Relaxed point defects in MgZrN2 (R-3m)

Each is one defect in a periodic cell, named by the atoms that it adds and removes. Nearby atoms may have rearranged, and its site needn't be the most stable one. Unless it was free, the lattice is the bulk crystal's, which may come from another functional.

One N vacancy (Mg15N29Zr15, charge +3), loosely relaxed in r2SCAN:
59
Lattice="4.8206 -6.494 -5.1274 3.2137 -7.4218 5.1274 -8.0343 -0.9277 -5.1274" pbc="T T T"
Zr -1.472 -8.432 -7.833
Zr -3.217 -5.42 -7.842
N -1.62 -10.168 -6.471
N -0.057 -7.433 -6.474
N -4.783 -4.679 -6.475
Mg -0.036 -9.255 -5.157
Mg 1.589 -6.477 -5.156
Mg -3.211 -3.749 -5.135
Mg -8.029 -0.928 -5.125
Mg -1.436 -6.406 -5.039
N 1.58 -13.936 -3.767
N 0.002 -11.145 -3.801
N 3.195 -11.127 -3.776
N -1.605 -8.351 -3.821
N 1.613 -8.354 -3.802
N 4.818 -8.318 -3.764
N -3.227 -5.58 -3.834
N 0.019 -5.567 -3.77
N 3.239 -5.586 -3.767
N -4.843 -2.783 -3.815
N -1.616 -2.787 -3.781
Zr 3.081 -7.503 -2.716
Zr 3.206 -12.996 -2.583
Zr 4.813 -10.195 -2.572
Zr -3.241 -7.426 -2.615
Zr 1.618 -4.652 -2.56
Zr -1.596 -4.631 -2.554
Zr -3.159 -1.854 -2.56
Zr -1.629 -10.17 -2.513
Zr 1.626 -10.217 -2.504
Zr -0.046 -7.419 -2.512
Zr -4.798 -4.68 -2.519
N 1.574 -12.087 -1.352
N 1.659 -6.513 -1.352
N 4.824 -12.063 -1.337
N -3.21 -9.281 -1.347
N -0.004 -9.278 -1.341
N 3.211 -9.242 -1.35
N -4.812 -6.492 -1.35
N -1.6 -6.501 -1.342
N -3.211 -3.723 -1.345
N 0.002 -3.713 -1.335
N -1.616 -0.933 -1.347
Mg 3.234 -11.151 0.024
Mg 6.398 -11.138 -0.02
Mg -1.586 -8.331 -0.022
Mg 1.629 -8.332 0.003
Mg -3.18 -5.557 -0.029
Mg -0.024 -5.556 0.016
Mg -1.615 -2.825 -0.02
Mg 1.584 -2.81 -0.018
Mg 4.822 -8.548 0.09
Mg 3.035 -5.476 0.09
N -0.006 -7.421 1.347
N 3.234 -7.416 1.28
N 4.825 -10.229 1.359
N 1.578 -4.624 1.358
Zr 3.217 -9.286 2.579
Zr 1.582 -6.496 2.577

One N vacancy (Mg15N29Zr15, charge +1), loosely relaxed in r2SCAN:
59
Lattice="4.8206 -6.494 -5.1274 3.2137 -7.4218 5.1274 -8.0343 -0.9277 -5.1274" pbc="T T T"
Zr -1.55 -8.382 -7.764
Zr -3.215 -5.505 -7.764
N -1.611 -10.19 -6.468
N -0.019 -7.431 -6.471
N -4.805 -4.659 -6.469
Mg -0.02 -9.267 -5.13
Mg -1.563 -6.477 -5.104
Mg 1.594 -6.49 -5.141
Mg -3.215 -3.73 -5.131
N 1.591 -13.926 -3.783
N -0.007 -11.153 -3.791
N 3.207 -11.135 -3.79
N -1.599 -8.362 -3.797
N 1.625 -8.345 -3.789
N 4.821 -8.338 -3.781
N -3.223 -5.565 -3.795
N -0.001 -5.567 -3.789
N 3.224 -5.573 -3.786
N -4.843 -2.78 -3.789
N -1.614 -2.781 -3.787
Zr 3.206 -12.998 -2.564
Zr 4.822 -10.199 -2.568
Zr -3.23 -7.422 -2.584
Zr 3.162 -7.447 -2.626
Zr 1.619 -4.65 -2.567
Zr -1.601 -4.634 -2.569
Zr -3.197 -1.856 -2.557
Zr -1.615 -10.2 -2.545
Zr 1.613 -10.223 -2.545
Zr -0.018 -7.42 -2.545
Zr -4.812 -4.653 -2.545
N 3.204 -9.266 -1.354
N 1.628 -6.51 -1.351
N 1.589 -12.07 -1.349
N 4.816 -12.061 -1.335
N -3.208 -9.286 -1.346
N 0 -9.279 -1.34
N -4.82 -6.494 -1.344
N -1.604 -6.502 -1.347
N -3.212 -3.716 -1.339
N 0.005 -3.721 -1.342
N -1.614 -0.937 -1.34
Mg 3.217 -11.136 0.008
Mg 6.408 -11.127 -0.016
Mg 4.821 -8.405 0.024
Mg -1.595 -8.342 -0.019
Mg 1.61 -8.346 -0.001
Mg -3.196 -5.563 -0.021
Mg -0.004 -5.565 0.004
Mg 3.167 -5.545 0.023
Mg -1.607 -2.805 -0.015
Mg 1.601 -2.807 -0.016
Mg 0.002 -0.004 -0.004
N 4.818 -10.211 1.339
N -0.009 -7.422 1.338
N 3.208 -7.425 1.339
N 1.599 -4.638 1.339
Zr 3.215 -9.282 2.565
Zr 1.589 -6.494 2.563

One Zr vacancy (Mg15N30Zr14, charge -4), relaxed in r2SCAN:
59
Lattice="4.8206 -6.494 -5.1274 3.2137 -7.4218 5.1274 -8.0343 -0.9277 -5.1274" pbc="T T T"
Zr -1.594 -8.378 -7.696
Zr -3.229 -5.536 -7.697
N -1.628 -10.186 -6.473
N 0.016 -7.421 -6.487
N -4.815 -4.662 -6.479
N -3.202 -7.417 -6.444
Mg 0.022 -9.294 -5.144
Mg -3.218 -9.187 -5.06
Mg -4.744 -6.537 -5.065
Mg -1.68 -6.531 -5.064
Mg 1.606 -6.493 -5.132
Mg -6.414 -3.731 -5.128
Mg -3.229 -3.69 -5.137
N -1.468 -8.424 -3.873
N -3.219 -5.411 -3.865
N 1.594 -13.918 -3.82
N 0.019 -11.15 -3.791
N 3.228 -11.127 -3.78
N 1.65 -8.357 -3.818
N 4.826 -8.36 -3.771
N -0.017 -5.568 -3.807
N 3.196 -5.565 -3.778
N -4.828 -2.758 -3.787
N -1.625 -2.774 -3.809
Zr 3.249 -12.993 -2.562
Zr 1.594 -10.206 -2.61
Zr -1.677 -10.095 -2.567
Zr -0.135 -7.413 -2.567
Zr 3.177 -7.416 -2.575
Zr -4.753 -4.747 -2.571
Zr -1.655 -4.716 -2.571
Zr -3.199 -1.864 -2.625
Zr 4.832 -10.202 -2.527
Zr 1.59 -4.629 -2.513
N 1.599 -12.048 -1.367
N 3.199 -9.28 -1.357
N 1.635 -6.488 -1.351
N 4.775 -12.051 -1.319
N -3.21 -9.431 -1.272
N -0.009 -9.267 -1.342
N -4.962 -6.417 -1.264
N -1.47 -6.421 -1.273
N -3.207 -3.726 -1.333
N 0.017 -3.718 -1.329
N -1.591 -0.924 -1.331
Mg -4.751 -8.312 -0.072
Mg -1.686 -8.307 -0.072
Mg -3.211 -5.657 -0.079
Mg 3.181 -11.124 0.011
Mg 6.404 -11.113 0.006
Mg 1.584 -8.349 -0.013
Mg 0.022 -5.566 0.003
Mg -1.576 -2.791 -0.022
N 4.812 -10.188 1.323
N 3.075 -7.493 1.263
N -0.03 -7.425 1.341
N 1.613 -4.647 1.332
Zr 3.261 -9.199 2.56
Zr 1.74 -6.502 2.556

One interstitial N atom (Mg15N31Zr15, charge +1, atomic moments summing to 1.4 μB), loosely relaxed in r2SCAN:
61
Lattice="4.8206 -6.494 -5.1274 3.2137 -7.4218 5.1274 -8.0343 -0.9277 -5.1274" pbc="T T T"
Zr -1.653 -8.346 -7.703
Zr -3.237 -5.564 -7.707
N -1.628 -10.197 -6.47
N -3.246 -7.406 -6.481
N -0.013 -7.415 -6.483
N -4.854 -4.64 -6.478
Mg -3.42 -3.821 -5.205
Mg -0.019 -14.798 -5.116
Mg 1.55 -12.058 -5.104
Mg -0.036 -9.284 -5.127
Mg 3.18 -9.271 -5.113
Mg -1.638 -6.458 -5.134
Mg 1.593 -6.472 -5.118
N 1.569 -13.9 -3.795
N -0.023 -11.126 -3.806
N 3.178 -11.108 -3.783
N -1.65 -8.327 -3.823
N 1.588 -8.336 -3.81
N 4.788 -8.336 -3.792
N -0.016 -5.572 -3.785
N 3.19 -5.554 -3.804
N -3.226 -5.543 -3.778
N -1.257 -3.013 -3.758
N -4.895 -2.781 -3.776
Zr 3.179 -12.957 -2.603
Zr -1.597 -10.196 -2.626
Zr 4.797 -10.186 -2.563
Zr -3.256 -7.398 -2.605
Zr -0.008 -7.444 -2.631
Zr 3.195 -7.405 -2.593
Zr -4.85 -4.622 -2.563
Zr 1.589 -4.633 -2.569
Zr 1.579 -10.19 -2.521
Zr -3.314 -1.803 -2.481
Zr -1.613 -4.741 -2.424
N -0.085 -9.232 -1.456
N 1.591 -6.467 -1.352
N -3.216 -3.687 -1.358
N -1.634 -0.94 -1.361
N 1.573 -12.051 -1.344
N 4.807 -12.056 -1.341
N -3.232 -9.26 -1.334
N 3.195 -9.256 -1.348
N -4.838 -6.486 -1.344
N -1.632 -6.503 -1.331
N -0.011 -3.712 -1.307
Mg 1.607 -8.107 -0.082
Mg 3.332 -11.206 -0.039
Mg 6.417 -11.125 -0.01
Mg -1.623 -8.345 -0.021
Mg 4.781 -8.345 -0.006
Mg 3.186 -5.551 -0.023
Mg -0.004 -5.541 0.03
Mg 1.58 -2.792 0.028
N 1.012 -9.839 0.779
N 4.808 -10.193 1.348
N -0.048 -7.352 1.346
N 3.183 -7.43 1.348
N 1.588 -4.629 1.344
Zr 1.575 -6.477 2.564
Zr 3.288 -9.23 2.692

One interstitial N atom (Mg15N31Zr15, charge +3), loosely relaxed in r2SCAN:
61
Lattice="4.8206 -6.494 -5.1274 3.2137 -7.4218 5.1274 -8.0343 -0.9277 -5.1274" pbc="T T T"
Zr -3.181 -5.433 -7.855
Zr -1.443 -8.402 -7.843
N -1.589 -10.165 -6.486
N 0.018 -7.414 -6.512
N -4.761 -4.672 -6.485
N -2.917 -7.245 -6.214
Mg 0.007 -9.244 -5.163
Mg 1.604 -6.466 -5.2
Mg -3.171 -3.733 -5.155
Mg -1.378 -6.377 -5.082
N 1.612 -8.359 -3.859
N 1.617 -13.924 -3.807
N 0.024 -11.142 -3.827
N 3.228 -11.125 -3.825
N -1.575 -8.366 -3.802
N 4.839 -8.311 -3.799
N 0.044 -5.556 -3.812
N 3.261 -5.584 -3.807
N -3.201 -5.545 -3.817
N -4.804 -2.77 -3.834
N -1.579 -2.777 -3.809
Zr 3.115 -7.492 -2.802
Zr 3.236 -12.986 -2.615
Zr 4.835 -10.188 -2.595
Zr -3.196 -7.411 -2.604
Zr 1.636 -4.651 -2.574
Zr -1.584 -4.623 -2.597
Zr -3.132 -1.842 -2.592
Zr -1.595 -10.18 -2.515
Zr 1.659 -10.215 -2.546
Zr -0.009 -7.41 -2.545
Zr -4.77 -4.657 -2.518
N 1.631 -12.06 -1.384
N 4.862 -12.062 -1.367
N -3.187 -9.273 -1.359
N 0.025 -9.275 -1.363
N 3.225 -9.31 -1.382
N -4.786 -6.49 -1.362
N -1.577 -6.49 -1.369
N 1.615 -6.49 -1.375
N -3.179 -3.712 -1.364
N 0.033 -3.699 -1.359
N -1.572 -0.922 -1.385
N 4.131 -6.913 -0.866
Mg -1.594 -2.842 -0.063
Mg 6.436 -11.156 -0.035
Mg 3.252 -11.134 -0.012
Mg -4.781 -8.344 -0.045
Mg -1.548 -8.32 -0.042
Mg 1.654 -8.33 -0.036
Mg 0.001 -5.557 -0.014
Mg -3.145 -5.55 -0.049
Mg 1.598 -2.78 -0.029
Mg 4.933 -8.627 0.091
Mg 3.036 -5.358 0.089
N 4.853 -10.246 1.338
N 0.029 -7.415 1.315
N 3.269 -7.409 1.28
N 1.598 -4.605 1.341
Zr 1.602 -6.479 2.549
Zr 3.244 -9.305 2.557

One interstitial N atom (Mg15N31Zr15, charge -1), loosely relaxed in r2SCAN:
61
Lattice="4.8206 -6.494 -5.1274 3.2137 -7.4218 5.1274 -8.0343 -0.9277 -5.1274" pbc="T T T"
Zr -1.504 -8.387 -7.816
Zr -3.178 -5.636 -7.678
N -2.834 -7.624 -6.579
N -1.543 -10.258 -6.475
N 0.103 -7.433 -6.502
N -4.895 -4.523 -6.466
N -3.995 -7.008 -6.276
Mg -6.435 -3.675 -5.176
Mg -1.567 -12.089 -5.127
Mg -3.122 -9.349 -5.149
Mg 0.04 -9.273 -5.144
Mg -1.483 -6.514 -5.144
Mg 1.658 -6.509 -5.146
Mg -3.205 -3.719 -5.137
N 1.681 -13.924 -3.866
N 4.872 -8.389 -3.874
N 0.036 -11.147 -3.789
N 3.24 -11.144 -3.797
N 1.638 -8.364 -3.802
N -1.6 -8.344 -3.848
N 0.031 -5.572 -3.825
N 3.256 -5.585 -3.845
N -3.205 -5.548 -3.784
N -4.732 -2.813 -3.839
N -1.563 -2.792 -3.821
Zr 3.253 -13.006 -2.59
Zr -1.575 -10.239 -2.579
Zr 1.63 -10.216 -2.577
Zr 4.863 -10.212 -2.574
Zr -3.169 -7.434 -2.634
Zr 0.06 -7.426 -2.581
Zr 3.306 -7.422 -2.582
Zr -1.576 -4.652 -2.592
Zr -3.163 -1.862 -2.597
Zr 1.641 -4.656 -2.543
Zr -4.771 -4.638 -2.507
N -3.193 -9.262 -1.378
N 0.038 -9.285 -1.367
N -4.795 -6.502 -1.35
N -1.607 -6.497 -1.375
N 0.012 -3.715 -1.369
N -1.567 -0.94 -1.356
N 1.619 -12.098 -1.342
N 4.84 -12.068 -1.348
N 3.255 -9.249 -1.344
N 1.459 -6.465 -1.344
N -3.171 -3.714 -1.341
Mg -1.569 -8.336 -0.058
Mg 3.253 -11.146 -0.005
Mg -4.771 -8.353 -0.044
Mg 1.636 -8.314 -0.027
Mg -3.185 -5.601 -0.003
Mg -0.032 -5.576 -0.025
Mg -1.569 -2.789 -0.016
Mg 2.985 -5.36 0.178
N 4.849 -10.214 1.302
N 0.025 -7.424 1.321
N 3.195 -7.423 1.355
N 1.583 -4.618 1.376
Zr 3.25 -9.281 2.524
Zr 1.639 -6.518 2.592

One interstitial N atom (Mg15N31Zr15, charge -3), loosely relaxed in r2SCAN:
61
Lattice="4.8206 -6.494 -5.1274 3.2137 -7.4218 5.1274 -8.0343 -0.9277 -5.1274" pbc="T T T"
Zr -1.602 -8.348 -7.701
Zr -3.208 -5.568 -7.68
N -1.609 -10.206 -6.456
N -3.189 -7.416 -6.469
N -0.012 -7.428 -6.439
N -4.836 -4.635 -6.447
Mg 1.599 -12.069 -5.098
Mg 0.02 -9.27 -5.138
Mg -3.147 -9.249 -5.118
Mg 3.211 -9.234 -5.126
Mg -4.772 -6.501 -5.108
Mg -1.613 -6.506 -5.092
Mg 1.634 -6.522 -5.108
Mg 4.788 -6.506 -5.128
Mg -3.192 -3.75 -5.111
N 1.521 -13.934 -3.783
N -0.004 -11.138 -3.787
N 3.189 -11.06 -3.778
N -1.528 -8.374 -3.791
N 1.617 -8.358 -3.764
N 4.835 -8.357 -3.758
N 0.053 -5.623 -3.786
N 3.199 -5.558 -3.752
N -1.559 -3.184 -3.848
N -4.828 -2.778 -3.797
N -3.252 -5.554 -3.749
Zr 1.599 -10.224 -2.597
Zr 4.813 -10.207 -2.559
Zr -0.05 -7.402 -2.573
Zr 3.213 -7.412 -2.588
Zr -4.818 -4.647 -2.566
Zr -3.188 -1.821 -2.641
Zr 3.211 -12.994 -2.473
Zr -1.629 -10.194 -2.534
Zr -3.243 -7.408 -2.495
Zr -1.629 -4.628 -2.489
Zr 1.591 -4.634 -2.544
N 3.222 -9.278 -1.351
N 4.81 -12.051 -1.304
N 1.534 -12.048 -1.32
N -3.204 -9.286 -1.313
N -0.001 -9.288 -1.336
N -4.826 -6.481 -1.304
N -1.559 -6.526 -1.292
N 1.645 -6.497 -1.336
N -3.228 -3.714 -1.308
N 0.006 -3.714 -1.306
N -1.603 -0.917 -1.117
Mg 1.627 -8.361 -0.294
Mg 3.214 -11.197 0.025
Mg 6.424 -11.143 -0.004
Mg -1.648 -8.308 0.015
Mg -0.058 -5.545 0.023
Mg 1.584 -2.778 -0.021
N 4.835 -10.214 1.329
N 3.583 -7.273 1.273
N -0.385 -7.199 1.284
N 1.594 -4.639 1.334
N 1.561 -8.33 1.577
Zr 3.151 -9.244 2.448
Zr 1.581 -6.548 2.496

One interstitial N atom (Mg15N31Zr15, charge +2, atomic moments summing to 0.7 μB), loosely relaxed in r2SCAN:
61
Lattice="4.8206 -6.494 -5.1274 3.2137 -7.4218 5.1274 -8.0343 -0.9277 -5.1274" pbc="T T T"
Zr -3.193 -5.429 -7.887
Zr -1.461 -8.408 -7.83
N -1.59 -10.18 -6.488
N 0.026 -7.417 -6.502
N -4.767 -4.669 -6.491
N -2.847 -7.052 -6.34
N -3.646 -7.898 -6.052
Mg 0.004 -9.254 -5.153
Mg 1.615 -6.472 -5.185
Mg -3.178 -3.744 -5.161
Mg -1.372 -6.389 -5.077
N 1.62 -13.92 -3.817
N 0.013 -11.104 -3.846
N 3.231 -11.123 -3.825
N -1.58 -8.36 -3.791
N 1.616 -8.344 -3.837
N 4.842 -8.31 -3.79
N -3.2 -5.557 -3.813
N 0.042 -5.556 -3.802
N 3.255 -5.575 -3.806
N -4.814 -2.771 -3.826
N -1.588 -2.782 -3.803
Zr 3.117 -7.475 -2.746
Zr 3.237 -12.98 -2.605
Zr 4.83 -10.193 -2.588
Zr -3.205 -7.424 -2.628
Zr -1.589 -4.624 -2.588
Zr 1.625 -4.641 -2.568
Zr -3.15 -1.847 -2.586
Zr -1.599 -10.173 -2.525
Zr 1.647 -10.208 -2.55
Zr -0.01 -7.416 -2.539
Zr -4.783 -4.663 -2.539
N 4.845 -12.056 -1.356
N 1.647 -12.03 -1.389
N -3.19 -9.283 -1.352
N 0.015 -9.276 -1.354
N 3.214 -9.326 -1.385
N -4.796 -6.482 -1.362
N -1.582 -6.49 -1.364
N 1.623 -6.497 -1.37
N -3.181 -3.714 -1.362
N -1.592 -0.928 -1.363
N 0.027 -3.711 -1.347
Mg -3.149 -5.548 -0.058
Mg 3.235 -11.139 -0.017
Mg 6.425 -11.143 -0.048
Mg -4.784 -8.345 -0.036
Mg -1.561 -8.322 -0.04
Mg 1.649 -8.342 -0.028
Mg -0.002 -5.559 -0.01
Mg -1.595 -2.824 -0.048
Mg 1.61 -2.798 -0.029
Mg 4.879 -8.628 0.089
Mg 3.058 -5.455 0.05
N 4.84 -10.244 1.341
N 0.024 -7.421 1.316
N 3.213 -7.426 1.343
N 1.611 -4.62 1.327
Zr 1.608 -6.487 2.55
Zr 3.234 -9.289 2.564

One interstitial Zr atom (Mg15N30Zr16, charge +4), loosely relaxed in r2SCAN:
61
Lattice="4.8206 -6.494 -5.1274 3.2137 -7.4218 5.1274 -8.0343 -0.9277 -5.1274" pbc="T T T"
Zr -3.239 -5.587 -7.784
Zr -1.652 -8.347 -7.66
N -1.588 -10.206 -6.47
N -3.212 -7.434 -6.495
N -4.828 -4.66 -6.466
N -0.039 -7.402 -6.368
Mg -3.187 -4.308 -5.256
Mg 4.737 -6.488 -5.152
Mg 1.55 -11.993 -5.119
Mg -3.119 -9.304 -5.147
Mg -1.572 -6.567 -5.125
Mg 1.582 -6.351 -5.051
Mg -0.092 -9.343 -5.029
N 1.548 -13.89 -3.773
N 3.227 -11.156 -3.775
N -0.026 -11.136 -3.793
N -1.613 -8.364 -3.796
N 1.607 -8.351 -3.812
N 4.859 -8.353 -3.799
N -3.216 -5.609 -3.774
N 3.189 -5.553 -3.815
N -0.023 -5.547 -3.767
N -4.787 -2.753 -3.779
N -1.63 -2.777 -3.807
Zr -3.225 -7.422 -2.666
Zr 3.237 -7.413 -2.687
Zr -1.646 -10.232 -2.594
Zr 1.64 -10.218 -2.62
Zr 0.01 -7.397 -2.616
Zr 3.184 -12.961 -2.524
Zr 4.842 -10.213 -2.546
Zr -4.84 -4.67 -2.534
Zr -1.602 -4.673 -2.525
Zr 1.592 -4.627 -2.535
Zr -3.233 -1.861 -1.987
N 0.003 -9.284 -1.5
N 1.614 -12.085 -1.363
N -3.252 -9.272 -1.358
N 3.253 -9.282 -1.375
N -4.831 -6.49 -1.357
N -1.623 -6.479 -1.359
N 1.632 -6.495 -1.359
N 4.817 -12.066 -1.342
N -0.011 -3.71 -1.344
N -1.578 -0.909 -1.263
N -3.214 -3.754 -1.243
Mg 2.184 -8.067 -0.162
Mg -2.163 -8.037 -0.133
Mg 3.214 -11.12 -0.006
Mg 6.406 -11.137 0
Mg 0.002 -5.58 -0.004
Mg 3.184 -5.55 -0.026
Mg 1.609 -2.783 -0.005
Mg -1.487 -2.862 0.072
Zr 0.007 -9.248 0.479
N 4.794 -10.195 1.353
N -0.02 -7.423 1.357
N 3.243 -7.402 1.354
N 1.631 -4.651 1.356
Zr 3.23 -9.272 2.594
Zr 1.617 -6.469 2.588

N in place of one Mg atom (Mg14N31Zr15, charge +1), loosely relaxed in r2SCAN:
60
Lattice="4.8206 -6.494 -5.1274 3.2137 -7.4218 5.1274 -8.0343 -0.9277 -5.1274" pbc="T T T"
Zr -1.64 -8.515 -7.586
Zr -3.376 -5.515 -7.582
N -1.612 -10.213 -6.453
N -3.213 -7.421 -6.506
N -0.055 -7.426 -6.501
N -4.822 -4.637 -6.444
Mg -1.58 -12.104 -5.119
Mg 0.019 -9.272 -5.143
Mg -1.632 -6.508 -5.136
Mg 1.673 -6.504 -5.116
Mg -3.212 -3.701 -5.144
N 0.661 -14.435 -4.674
N 1.511 -13.95 -4.027
N 0.017 -11.191 -3.824
N 3.197 -11.175 -3.786
N -1.616 -8.349 -3.817
N 1.608 -8.347 -3.823
N -3.224 -5.56 -3.817
N -0.012 -5.563 -3.78
N -1.626 -2.796 -3.813
N -4.892 -2.748 -3.84
N 4.818 -8.444 -3.715
N 3.14 -5.515 -3.709
Zr -1.636 -10.18 -2.656
Zr 1.601 -10.226 -2.563
Zr 4.799 -10.231 -2.588
Zr 0.014 -7.418 -2.59
Zr 3.224 -7.415 -2.618
Zr -4.821 -4.674 -2.649
Zr -1.631 -4.62 -2.598
Zr -3.236 -1.853 -2.603
Zr 3.305 -12.956 -2.452
Zr -3.217 -7.427 -2.515
Zr 1.546 -4.632 -2.549
N 1.589 -12.101 -1.374
N -3.124 -9.308 -1.412
N 0.024 -9.294 -1.377
N -4.822 -6.413 -1.412
N -3.229 -3.693 -1.374
N -1.689 -0.961 -1.418
N 4.802 -12.101 -1.31
N 3.199 -9.298 -1.34
N -1.632 -6.509 -1.32
N 1.588 -6.514 -1.34
N -0.029 -3.691 -1.326
Mg -1.444 -8.449 -0.11
Mg -3.211 -5.366 -0.099
Mg 3.21 -11.095 0.031
Mg 1.625 -8.364 -0.021
Mg 4.754 -8.374 0.019
Mg -0.031 -5.602 0.015
Mg 3.158 -5.611 0.017
Mg -1.603 -2.724 -0.027
Mg 1.581 -2.738 -0.006
N 4.795 -10.2 1.33
N -0.07 -7.418 1.325
N 3.193 -7.423 1.344
N 1.59 -4.661 1.332
Zr 3.193 -9.245 2.642
Zr 1.656 -6.527 2.602

N in place of one Mg atom (Mg14N31Zr15, charge -1, atomic moments summing to 1.4 μB), loosely relaxed in r2SCAN:
60
Lattice="4.8206 -6.494 -5.1274 3.2137 -7.4218 5.1274 -8.0343 -0.9277 -5.1274" pbc="T T T"
Zr -1.658 -8.428 -7.721
Zr -3.311 -5.571 -7.716
N -1.613 -10.188 -6.493
N -3.221 -7.421 -6.518
N -0.031 -7.433 -6.484
N -4.812 -4.656 -6.495
Mg -0.014 -9.268 -5.176
Mg -3.225 -3.726 -5.172
Mg -1.642 -6.512 -5.145
Mg 1.631 -6.504 -5.123
N 0.767 -14.416 -4.333
N -4.886 -2.75 -3.861
N 1.797 -13.792 -3.844
N 0.007 -11.189 -3.845
N 3.196 -11.15 -3.781
N 1.593 -8.356 -3.82
N -1.619 -8.35 -3.826
N -3.227 -5.566 -3.826
N -0.045 -5.571 -3.786
N -1.63 -2.796 -3.81
N 4.763 -8.507 -3.72
N 3.05 -5.53 -3.715
Zr 3.214 -7.418 -2.658
Zr -1.633 -10.199 -2.648
Zr 1.601 -10.227 -2.562
Zr 4.802 -10.226 -2.565
Zr -0.007 -7.425 -2.593
Zr -4.836 -4.661 -2.641
Zr -1.638 -4.627 -2.599
Zr -3.227 -1.854 -2.6
Zr 3.264 -12.97 -2.487
Zr -3.25 -7.438 -2.493
Zr 1.561 -4.64 -2.546
N -3.133 -9.335 -1.442
N 0.005 -9.29 -1.376
N -4.831 -6.395 -1.44
N -3.234 -3.707 -1.369
N -1.696 -0.973 -1.416
N 1.589 -12.072 -1.349
N 4.825 -12.099 -1.293
N 3.185 -9.292 -1.334
N -1.626 -6.507 -1.338
N 1.581 -6.516 -1.338
N -0.042 -3.695 -1.322
Mg -1.514 -8.4 -0.075
Mg -3.213 -5.456 -0.069
Mg 6.432 -11.187 -0.013
Mg 3.198 -11.11 0.025
Mg 4.782 -8.352 -0.007
Mg 1.62 -8.347 -0.014
Mg -0.012 -5.59 0.021
Mg 3.185 -5.597 -0.004
Mg -1.604 -2.758 -0.016
Mg 1.563 -2.75 -0.02
N 4.791 -10.205 1.32
N -0.013 -7.419 1.328
N 3.203 -7.426 1.346
N 1.59 -4.658 1.318
Zr 3.198 -9.248 2.638
Zr 1.637 -6.523 2.622

N in place of one Mg atom (Mg14N31Zr15, charge -3), loosely relaxed in r2SCAN:
60
Lattice="4.8206 -6.494 -5.1274 3.2137 -7.4218 5.1274 -8.0343 -0.9277 -5.1274" pbc="T T T"
N -2.531 -7.003 -9.314
Zr -1.671 -8.302 -7.849
Zr -3.204 -5.631 -7.823
N -1.614 -10.2 -6.489
N -3.222 -7.42 -6.474
N 0.005 -7.438 -6.458
N -4.828 -4.652 -6.491
Mg -0.037 -9.268 -5.196
Mg -3.226 -3.745 -5.187
Mg -1.647 -6.515 -5.146
Mg 1.604 -6.499 -5.135
N 0.007 -11.182 -3.855
N -4.877 -2.751 -3.88
N 1.847 -13.773 -3.766
N 3.198 -11.133 -3.779
N 4.721 -8.559 -3.753
N -1.612 -8.352 -3.819
N 1.585 -8.357 -3.814
N -3.229 -5.566 -3.819
N -0.065 -5.58 -3.783
N -1.626 -2.799 -3.806
N 2.963 -5.551 -3.746
Zr 3.253 -7.397 -2.717
Zr -1.622 -10.228 -2.632
Zr 1.622 -10.222 -2.556
Zr -0.005 -7.424 -2.598
Zr -4.863 -4.64 -2.62
Zr -1.627 -4.632 -2.599
Zr -3.235 -1.845 -2.595
Zr 3.219 -12.989 -2.515
Zr 4.815 -10.194 -2.54
Zr -3.263 -7.444 -2.493
Zr 1.607 -4.64 -2.519
N -3.136 -9.34 -1.453
N -4.823 -6.392 -1.453
N 0 -9.288 -1.374
N -3.235 -3.711 -1.369
N -1.696 -0.98 -1.425
N 4.846 -12.099 -1.282
N 1.606 -12.039 -1.318
N 3.187 -9.286 -1.327
N -1.629 -6.511 -1.332
N 1.585 -6.515 -1.333
N -0.061 -3.694 -1.321
Mg -1.55 -8.367 -0.057
Mg 6.416 -11.199 -0.014
Mg 3.202 -11.124 0.026
Mg 1.63 -8.332 -0.017
Mg 4.81 -8.333 -0.028
Mg -0.005 -5.585 0.026
Mg 3.214 -5.588 -0.016
Mg -3.21 -5.51 -0.042
Mg -1.612 -2.783 -0.012
Mg 1.549 -2.761 -0.021
N 4.793 -10.204 1.321
N 0.029 -7.419 1.319
N 3.213 -7.43 1.347
N 1.587 -4.656 1.316
Zr 3.205 -9.251 2.628
Zr 1.617 -6.521 2.632

N in place of one Mg atom (Mg14N31Zr15, charge -2, atomic moments summing to 0.7 μB), loosely relaxed in r2SCAN:
60
Lattice="4.8206 -6.494 -5.1274 3.2137 -7.4218 5.1274 -8.0343 -0.9277 -5.1274" pbc="T T T"
N -2.514 -6.976 -9.366
Zr -3.208 -5.621 -7.791
Zr -1.661 -8.411 -7.741
N -1.622 -10.186 -6.495
N -3.222 -7.421 -6.498
N -0.029 -7.432 -6.484
N -4.82 -4.652 -6.493
Mg -0.02 -9.274 -5.182
Mg -3.225 -3.741 -5.185
Mg -1.646 -6.505 -5.142
Mg 1.608 -6.498 -5.131
N 0.012 -11.185 -3.856
N -4.886 -2.748 -3.866
N 1.82 -13.784 -3.814
N 3.196 -11.149 -3.787
N 1.586 -8.359 -3.824
N -1.614 -8.35 -3.823
N -3.232 -5.564 -3.821
N -0.064 -5.579 -3.788
N -1.631 -2.794 -3.805
N 4.764 -8.518 -3.728
N 2.979 -5.552 -3.746
Zr 3.215 -7.405 -2.697
Zr -1.619 -10.226 -2.633
Zr -0.013 -7.424 -2.598
Zr -4.837 -4.66 -2.638
Zr -1.617 -4.627 -2.599
Zr -3.231 -1.85 -2.607
Zr 3.229 -12.978 -2.516
Zr 1.611 -10.22 -2.548
Zr 4.8 -10.227 -2.55
Zr -3.251 -7.447 -2.489
Zr 1.605 -4.636 -2.528
N -3.134 -9.339 -1.451
N 0.005 -9.288 -1.372
N -4.824 -6.395 -1.44
N -3.238 -3.705 -1.37
N -1.699 -0.975 -1.422
N 4.827 -12.089 -1.292
N 1.603 -12.039 -1.319
N 3.186 -9.29 -1.331
N -1.621 -6.506 -1.336
N 1.592 -6.515 -1.337
N -0.057 -3.693 -1.317
Mg -1.549 -8.377 -0.059
Mg -3.212 -5.466 -0.069
Mg 6.422 -11.201 -0.009
Mg 3.196 -11.122 0.029
Mg 1.624 -8.335 -0.015
Mg 4.786 -8.343 -0.006
Mg 0 -5.587 0.018
Mg 3.208 -5.588 -0.018
Mg -1.611 -2.765 -0.018
Mg 1.561 -2.749 -0.02
N 4.796 -10.202 1.32
N 0.022 -7.419 1.323
N 3.211 -7.426 1.35
N 1.586 -4.654 1.319
Zr 3.205 -9.256 2.634
Zr 1.622 -6.524 2.625
